Relaxed point defects in CuAuSc2 (Fm-3m)

Each is one defect in a periodic cell, named by the atoms that it adds and removes. Nearby atoms may have rearranged, and its site needn't be the most stable one. Unless it was free, the lattice is the bulk crystal's, which may come from another functional.

One Cu vacancy (Au12Cu11Sc24), relaxed in r2SCAN:
47
Lattice="0 6.6333 -6.6333 0 -6.6333 -6.6333 -9.9499 0 9.9499" pbc="T T T"
Au -0.021 0 -9.936
Sc -1.659 -1.661 -8.288
Sc -1.659 1.661 -8.288
Cu -3.289 -3.326 -6.632
Au 0 -3.302 -6.633
Cu -6.63 0 -6.625
Au -3.32 0 -6.631
Cu 0 0 -6.633
Cu -3.289 3.326 -6.632
Au 0 3.302 -6.633
Sc -1.648 -4.986 -4.991
Sc -4.978 -1.67 -4.984
Sc -1.656 -1.652 -4.969
Sc -4.978 1.67 -4.984
Sc -1.656 1.652 -4.969
Sc -1.648 4.986 -4.991
Au -3.273 -3.313 -3.317
Cu 0 -3.317 -3.317
Au -6.591 0 -3.313
Cu -3.41 0 -3.311
Au -3.273 3.313 -3.317
Cu 0 3.317 -3.317
Sc -4.975 -4.973 -1.658
Sc -4.975 -1.681 -1.658
Sc -8.303 -1.639 -1.665
Sc -1.647 -1.639 -1.651
Sc -8.303 1.639 -1.665
Sc -1.647 1.639 -1.651
Sc -4.975 1.681 -1.658
Sc -4.975 4.973 -1.658
Au -6.677 -3.313 0
Cu -6.54 0 -0.005
Au -3.359 0 -0.003
Au -6.677 3.313 0
Sc -8.302 -4.986 1.674
Sc -8.294 -1.652 1.652
Sc -4.972 -1.67 1.668
Sc -8.294 1.652 1.652
Sc -4.972 1.67 1.668
Sc -8.302 4.986 1.674
Cu -6.661 -3.326 3.315
Au -6.63 0 3.314
Cu -3.32 0 3.308
Cu -6.661 3.326 3.315
Sc -8.29 -1.661 4.972
Sc -8.29 1.661 4.972
Au -9.929 0 6.62
